Relaxed structures: BeAg2SnSe4

In BeAg2SnSe4, one Sn atom in 4 was replaced by Pb or Bi. All runs used one cell of 32 atoms, in which the atoms and the lattice relaxed.

BeAg2SnSe4 (I-42m), relaxed in TM (VASP):
{"group": "I-42m", "cell": {"a": 5.484, "c": 12.729}, "sites": [["Ag", "4d", 0, 0.5, 0.25], ["Be", "2a", 0, 0, 0], ["Se", "8i", 0.2239, 0.2239, 0.1114], ["Sn", "2b", 0, 0, 0.5]]}

BeAg2SnSe4 (I-42m), relaxed in HSE06 (VASP):
{"group": "I-42m", "cell": {"a": 5.547, "c": 12.745}, "sites": [["Ag", "4d", 0, 0.5, 0.25], ["Be", "2a", 0, 0, 0], ["Se", "8i", 0.2265, 0.2265, 0.11], ["Sn", "2b", 0, 0, 0.5]]}

Pb substituting for Sn in BeAg2SnSe4 (I-42m), 1 in 4, relaxed in r2SCAN (VASP):
{"group": "I-4m2", "cell": {"a": 7.901, "c": 25.281}, "sites": [["Ag", "16j", 0.2466, 0.2529, 0.8752], ["Be", "4e", 0, 0, 0.2518], ["Be", "4f", 0, 0.5, 0.0016], ["Pb", "2c", 0, 0.5, 0.25], ["Se", "8i", 0, 0.2144, 0.3091], ["Se", "8i", 0, 0.225, 0.805], ["Se", "8i", 0, 0.2719, 0.0566], ["Se", "8i", 0, 0.2759, 0.5546], ["Sn", "2a", 0, 0, 0], ["Sn", "2b", 0, 0, 0.5], ["Sn", "2d", 0, 0.5, 0.75]]}

Pb substituting for Sn in BeAg2SnSe4 (I-42m), 1 in 4, relaxed in PBEsol (VASP):
{"group": "I-4m2", "cell": {"a": 7.895, "c": 24.659}, "sites": [["Ag", "16j", 0.2466, 0.253, 0.6248], ["Be", "4e", 0, 0, 0.2517], ["Be", "4f", 0, 0.5, 0.0022], ["Pb", "2c", 0, 0.5, 0.25], ["Se", "8i", 0, 0.2101, 0.3106], ["Se", "8i", 0, 0.223, 0.8065], ["Se", "8i", 0, 0.2738, 0.0583], ["Se", "8i", 0, 0.2792, 0.5556], ["Sn", "2a", 0, 0, 0], ["Sn", "2b", 0, 0, 0.5], ["Sn", "2d", 0, 0.5, 0.75]]}

Pb substituting for Sn in BeAg2SnSe4 (I-42m), 1 in 4, relaxed in TM (VASP):
{"group": "I-4m2", "cell": {"a": 7.793, "c": 25.384}, "sites": [["Ag", "16j", 0.244, 0.2541, 0.8753], ["Be", "4e", 0, 0, 0.2523], ["Be", "4f", 0, 0.5, 0.0021], ["Pb", "2c", 0, 0.5, 0.25], ["Se", "8i", 0, 0.2137, 0.3095], ["Se", "8i", 0, 0.2222, 0.8046], ["Se", "8i", 0, 0.2735, 0.0569], ["Se", "8i", 0, 0.2785, 0.5543], ["Sn", "2a", 0, 0, 0], ["Sn", "2b", 0, 0, 0.5], ["Sn", "2d", 0, 0.5, 0.75]]}

Bi substituting for Sn in BeAg2SnSe4 (I-42m), 1 in 4, relaxed in r2SCAN (VASP):
{"group": "I-4m2", "cell": {"a": 7.923, "c": 25.245}, "sites": [["Ag", "16j", 0.2441, 0.253, 0.8754], ["Be", "4e", 0, 0, 0.2526], ["Be", "4f", 0, 0.5, 0.002], ["Bi", "2c", 0, 0.5, 0.25], ["Se", "8i", 0, 0.2096, 0.3106], ["Se", "8i", 0, 0.2247, 0.8046], ["Se", "8i", 0, 0.2712, 0.0568], ["Se", "8i", 0, 0.2766, 0.5542], ["Sn", "2a", 0, 0, 0], ["Sn", "2b", 0, 0, 0.5], ["Sn", "2d", 0, 0.5, 0.75]]}

Bi substituting for Sn in BeAg2SnSe4 (I-42m), 1 in 4, relaxed in PBEsol (VASP):
{"group": "I-4m2", "cell": {"a": 7.912, "c": 24.642}, "sites": [["Ag", "16j", 0.2453, 0.2528, 0.8755], ["Be", "4e", 0, 0, 0.2518], ["Be", "4f", 0, 0.5, 0.0021], ["Bi", "2c", 0, 0.5, 0.25], ["Se", "8i", 0, 0.2075, 0.3114], ["Se", "8i", 0, 0.2229, 0.8063], ["Se", "8i", 0, 0.2739, 0.0582], ["Se", "8i", 0, 0.2793, 0.5556], ["Sn", "2a", 0, 0, 0], ["Sn", "2b", 0, 0, 0.5], ["Sn", "2d", 0, 0.5, 0.75]]}

Bi substituting for Sn in BeAg2SnSe4 (I-42m), 1 in 4, relaxed in TM (VASP):
{"group": "I-4m2", "cell": {"a": 7.813, "c": 25.339}, "sites": [["Ag", "16j", 0.2373, 0.2547, 0.8754], ["Be", "4e", 0, 0, 0.2546], ["Be", "4f", 0, 0.5, 0.0029], ["Bi", "2c", 0, 0.5, 0.25], ["Se", "8i", 0, 0.2095, 0.3121], ["Se", "8i", 0, 0.2204, 0.8033], ["Se", "8i", 0, 0.2724, 0.0572], ["Se", "8i", 0, 0.2796, 0.5538], ["Sn", "2a", 0, 0, 0], ["Sn", "2b", 0, 0, 0.5], ["Sn", "2d", 0, 0.5, 0.75]]}
